Relaxed structures from a DFT study of CH2NC adsorbed on Mo(110)

They can include metastable forms and reference structures, such as a clean host or a free molecule. Learned potentials proposed many of the starting structures, and made any amorphous part.

A slab (C2H2Mo64N), relaxed in rev-vdW-DF2 with the first 32 atoms held:
69
Lattice="10.9074 0 0 -3.6358 10.2836 0 0 0 22.5" pbc="T T F"
Mo 0 0 6
Mo 2.727 0 6
Mo 5.454 0 6
Mo 8.181 0 6
Mo -0.909 2.571 6
Mo 1.818 2.571 6
Mo 4.545 2.571 6
Mo 7.272 2.571 6
Mo -1.818 5.142 6
Mo 0.909 5.142 6
Mo 3.636 5.142 6
Mo 6.363 5.142 6
Mo -2.727 7.713 6
Mo 0 7.713 6
Mo 2.727 7.713 6
Mo 5.454 7.713 6
Mo 0.909 1.285 8.226
Mo 3.636 1.285 8.226
Mo 6.363 1.285 8.226
Mo 9.089 1.285 8.226
Mo 0 3.856 8.226
Mo 2.727 3.856 8.226
Mo 5.454 3.856 8.226
Mo 8.181 3.856 8.226
Mo -0.909 6.427 8.226
Mo 1.818 6.427 8.226
Mo 4.545 6.427 8.226
Mo 7.272 6.427 8.226
Mo -1.818 8.998 8.226
Mo 0.909 8.998 8.226
Mo 3.636 8.998 8.226
Mo 6.363 8.998 8.226
Mo 3.669 5.188 10.413
Mo 7.252 10.246 10.425
Mo 2.711 0.011 10.475
Mo 5.432 0.018 10.474
Mo 8.161 0.007 10.471
Mo -0.89 2.549 10.496
Mo 1.816 2.577 10.451
Mo 4.535 2.583 10.48
Mo 7.274 2.566 10.46
Mo -1.798 5.127 10.456
Mo 0.932 5.145 10.464
Mo 6.377 5.14 10.459
Mo -2.718 7.695 10.453
Mo 0.003 7.714 10.454
Mo 2.724 7.73 10.464
Mo 5.454 7.716 10.456
Mo 6.336 1.295 12.616
Mo 9.025 1.295 12.643
Mo 5.494 3.861 12.6
Mo 8.199 3.852 12.606
Mo 2.84 4.013 12.601
Mo -0.881 6.392 12.603
Mo 4.548 6.449 12.589
Mo 7.279 6.402 12.601
Mo 1.812 6.461 12.606
Mo -1.819 8.932 12.596
Mo 6.344 8.94 12.569
Mo 0.889 9.023 12.604
Mo 3.621 9.002 12.608
Mo 0.793 1.069 12.674
Mo 3.551 1.31 12.695
Mo -0.014 3.852 12.685
C 2.003 2.503 13.775
N 0.731 2.595 14.275
C -0.009 1.469 14.723
H 9.893 1.735 15.082
H 0.527 0.758 15.366

A slab (C2H2Mo64N), relaxed in rev-vdW-DF2 with the first 32 atoms held:
69
Lattice="10.9074 0 0 -3.6358 10.2836 0 0 0 22.5" pbc="T T F"
Mo 0 0 6
Mo 2.727 0 6
Mo 5.454 0 6
Mo 8.181 0 6
Mo -0.909 2.571 6
Mo 1.818 2.571 6
Mo 4.545 2.571 6
Mo 7.272 2.571 6
Mo -1.818 5.142 6
Mo 0.909 5.142 6
Mo 3.636 5.142 6
Mo 6.363 5.142 6
Mo -2.727 7.713 6
Mo 0 7.713 6
Mo 2.727 7.713 6
Mo 5.454 7.713 6
Mo 0.909 1.285 8.226
Mo 3.636 1.285 8.226
Mo 6.363 1.285 8.226
Mo 9.089 1.285 8.226
Mo 0 3.856 8.226
Mo 2.727 3.856 8.226
Mo 5.454 3.856 8.226
Mo 8.181 3.856 8.226
Mo -0.909 6.427 8.226
Mo 1.818 6.427 8.226
Mo 4.545 6.427 8.226
Mo 7.272 6.427 8.226
Mo -1.818 8.998 8.226
Mo 0.909 8.998 8.226
Mo 3.636 8.998 8.226
Mo 6.363 8.998 8.226
Mo 2.759 0.047 10.413
Mo 6.334 5.111 10.425
Mo 5.471 0.003 10.464
Mo 1.812 2.584 10.459
Mo 4.547 2.572 10.456
Mo 7.285 2.554 10.471
Mo 9.994 2.571 10.46
Mo 3.616 5.144 10.453
Mo 0.888 5.156 10.456
Mo 9.063 5.153 10.496
Mo -2.721 7.713 10.451
Mo -0.004 7.736 10.464
Mo 2.727 7.716 10.454
Mo 5.469 7.701 10.475
Mo -3.621 10.278 10.48
Mo 4.569 10.269 10.474
Mo 0.899 1.325 12.6
Mo 3.655 1.296 12.589
Mo 6.371 1.273 12.608
Mo 9.108 1.263 12.616
Mo 5.404 3.819 12.569
Mo 8.211 3.799 12.643
Mo -0.01 3.871 12.605
Mo 2.7 3.855 12.601
Mo 1.775 6.441 12.603
Mo 4.482 6.405 12.596
Mo 0.943 9.003 12.606
Mo 3.666 8.987 12.604
Mo -1.708 9.157 12.602
Mo 7.106 6.244 12.674
Mo -0.909 6.413 12.685
Mo 6.415 8.926 12.694
C 8.058 7.862 13.774
N -2.34 6.693 14.276
C 7.752 5.62 14.722
H 8.338 4.76 15.082
H 6.904 5.889 15.366

A slab (C2H2Mo64N), relaxed in rev-vdW-DF2 with the first 32 atoms held:
69
Lattice="10.9074 0 0 -3.6358 10.2836 0 0 0 22.5" pbc="T T F"
Mo 0 0 6
Mo 2.727 0 6
Mo 5.454 0 6
Mo 8.181 0 6
Mo -0.909 2.571 6
Mo 1.818 2.571 6
Mo 4.545 2.571 6
Mo 7.272 2.571 6
Mo -1.818 5.142 6
Mo 0.909 5.142 6
Mo 3.636 5.142 6
Mo 6.363 5.142 6
Mo -2.727 7.713 6
Mo 0 7.713 6
Mo 2.727 7.713 6
Mo 5.454 7.713 6
Mo 0.909 1.285 8.226
Mo 3.636 1.285 8.226
Mo 6.363 1.285 8.226
Mo 9.089 1.285 8.226
Mo 0 3.856 8.226
Mo 2.727 3.856 8.226
Mo 5.454 3.856 8.226
Mo 8.181 3.856 8.226
Mo -0.909 6.427 8.226
Mo 1.818 6.427 8.226
Mo 4.545 6.427 8.226
Mo 7.272 6.427 8.226
Mo -1.818 8.998 8.226
Mo 0.909 8.998 8.226
Mo 3.636 8.998 8.226
Mo 6.363 8.998 8.226
Mo 9.975 2.565 10.442
Mo 3.632 5.176 10.441
Mo 2.74 7.755 10.413
Mo 5.442 0.011 10.46
Mo 8.18 0.005 10.464
Mo 1.807 2.578 10.485
Mo 4.528 2.578 10.474
Mo 7.266 2.571 10.456
Mo -1.807 5.133 10.472
Mo 0.916 5.129 10.469
Mo 6.365 5.135 10.464
Mo -2.713 7.7 10.47
Mo 0.01 7.711 10.472
Mo 5.465 7.713 10.467
Mo -0.902 10.277 10.456
Mo 7.273 10.274 10.471
Mo 0.884 1.214 12.543
Mo 3.656 1.24 12.639
Mo 6.363 1.29 12.601
Mo 9.058 1.279 12.603
Mo 8.19 3.841 12.615
Mo 5.443 3.851 12.595
Mo -0.945 6.428 12.643
Mo 4.547 6.428 12.582
Mo 7.29 6.408 12.609
Mo 1.857 6.462 12.632
Mo -1.803 8.963 12.616
Mo 0.887 9.015 12.613
Mo 3.63 8.99 12.58
Mo 6.352 8.983 12.599
Mo -0.091 3.815 12.695
Mo 2.726 3.759 12.705
C 1.303 5.081 13.961
N 1.266 3.81 14.383
C 2.374 3.069 14.861
H 2.106 2.069 15.216
H 3.056 3.623 15.516

A slab (C2H2Mo64N), relaxed in rev-vdW-DF2 with the first 32 atoms held:
69
Lattice="10.9074 0 0 -3.6358 10.2836 0 0 0 22.5" pbc="T T F"
Mo 0 0 6
Mo 2.727 0 6
Mo 5.454 0 6
Mo 8.181 0 6
Mo -0.909 2.571 6
Mo 1.818 2.571 6
Mo 4.545 2.571 6
Mo 7.272 2.571 6
Mo -1.818 5.142 6
Mo 0.909 5.142 6
Mo 3.636 5.142 6
Mo 6.363 5.142 6
Mo -2.727 7.713 6
Mo 0 7.713 6
Mo 2.727 7.713 6
Mo 5.454 7.713 6
Mo 0.909 1.285 8.226
Mo 3.636 1.285 8.226
Mo 6.363 1.285 8.226
Mo 9.089 1.285 8.226
Mo 0 3.856 8.226
Mo 2.727 3.856 8.226
Mo 5.454 3.856 8.226
Mo 8.181 3.856 8.226
Mo -0.909 6.427 8.226
Mo 1.818 6.427 8.226
Mo 4.545 6.427 8.226
Mo 7.272 6.427 8.226
Mo -1.818 8.998 8.226
Mo 0.909 8.998 8.226
Mo 3.636 8.998 8.226
Mo 6.363 8.998 8.226
Mo 4.539 2.548 10.436
Mo -2.701 7.737 10.434
Mo 4.544 10.282 10.45
Mo 0.003 0.005 10.46
Mo 2.733 0.005 10.468
Mo -0.91 2.576 10.454
Mo 1.818 2.575 10.463
Mo 7.26 2.574 10.471
Mo 0.912 5.141 10.457
Mo 3.647 5.131 10.476
Mo -1.818 5.157 10.478
Mo 6.364 5.154 10.47
Mo 0.002 7.712 10.463
Mo 2.729 7.712 10.454
Mo 5.469 7.717 10.473
Mo 1.824 10.275 10.464
Mo 0.916 1.282 12.598
Mo 3.625 1.286 12.579
Mo 6.391 1.253 12.611
Mo 9.118 1.275 12.603
Mo 0.014 3.849 12.613
Mo 8.261 3.779 12.639
Mo 2.712 3.857 12.598
Mo -0.93 6.415 12.609
Mo 1.828 6.433 12.605
Mo -1.818 8.971 12.592
Mo 0.916 8.99 12.601
Mo 3.626 9.037 12.616
Mo 6.364 9.017 12.585
Mo 5.467 3.837 12.687
Mo 7.258 6.398 12.682
Mo 4.481 6.505 12.658
C 5.876 5.568 13.983
C 6.711 3.462 14.558
H 7.764 3.897 14.67
N 5.7 4.44 14.723
H 6.602 2.581 15.203
